Relaxed point defects in Sc4HfN5 (Immm)

Each is one defect in a periodic cell, named by the atoms that it adds and removes. Nearby atoms may have rearranged, and its site needn't be the most stable one. Unless it was free, the lattice is the bulk crystal's, which may come from another functional.

One interstitial Li atom (Hf7LiN35Sc28), relaxed in r2SCAN with the lattice free:
71
Lattice="-3.1919 -9.0038 0.0011 -4.7903 2.2508 7.9857 -4.7903 2.2528 -7.9863" pbc="T T T"
Sc -6.398 -4.504 -6.36
N -6.391 -2.267 -6.427
Sc -6.402 -0.035 -6.381
Sc -4.795 2.125 -4.945
N -7.986 -4.52 -4.766
Sc -7.988 -2.262 -4.781
Sc -4.768 -2.233 -4.802
N -4.794 -0.018 -4.81
N -6.42 -6.736 -3.196
Li -7.984 -5.607 -3.195
Sc -9.764 -4.393 -3.221
Sc -6.213 -4.383 -3.22
N -9.604 -2.243 -3.201
N -6.374 -2.24 -3.201
N -3.186 -2.247 -3.2
Sc -6.388 -0.003 -3.216
Sc -3.199 -0.002 -3.215
N -6.364 2.27 -3.197
Sc -4.805 -6.752 -1.637
N -11.198 -4.493 -1.573
N -7.985 -4.529 -1.583
N -4.782 -4.501 -1.563
Sc -7.991 -2.261 -1.639
Sc -4.769 -2.237 -1.618
N -7.982 -0.014 -1.568
N -4.795 -0.024 -1.552
N -1.611 -0.003 -1.568
Sc -7.984 2.234 -1.643
Sc -4.796 2.127 -1.462
N -6.388 -6.771 0.02
N -3.205 -6.762 -0.001
Hf -9.584 -4.503 -0.007
Hf -6.395 -4.499 -0.004
Hf -3.201 -4.507 0.003
N -9.588 -2.266 -0.009
N -6.393 -2.27 -0.008
N -3.194 -2.265 0
Hf -9.587 -0.009 -0.012
Hf -6.4 -0.043 0.016
Hf -3.186 -0.038 0.02
N -9.581 2.239 -0.022
N -6.394 2.235 0.008
N -11.18 -4.518 1.535
N -7.995 -4.508 1.549
N -1.6 -0.02 1.548
Sc -4.792 -6.761 1.629
N -4.798 -4.515 1.557
Sc -7.991 -2.254 1.62
Sc -4.794 -2.263 1.636
N -7.989 -0.013 1.554
N -4.792 -0.017 1.571
Sc -7.972 2.221 1.599
Sc -4.801 2.235 1.65
N -6.415 -6.744 3.192
Sc -9.594 -4.502 3.209
Sc -6.418 -4.48 3.19
N -6.389 -2.257 3.19
N -3.192 -2.263 3.198
N -9.567 -2.247 3.186
Sc -6.386 -0.011 3.21
Sc -3.196 -0.018 3.213
N -6.401 2.251 3.191
N -8.007 -4.5 4.787
Sc -4.788 -2.257 4.771
Sc -7.956 -2.244 4.772
N -4.789 -0.005 4.786
Sc -4.835 2.252 4.77
Sc -6.386 -0.013 6.345
Sc -6.417 -4.484 6.363
N -6.39 -2.258 6.421
Hf -4.798 2.232 7.95
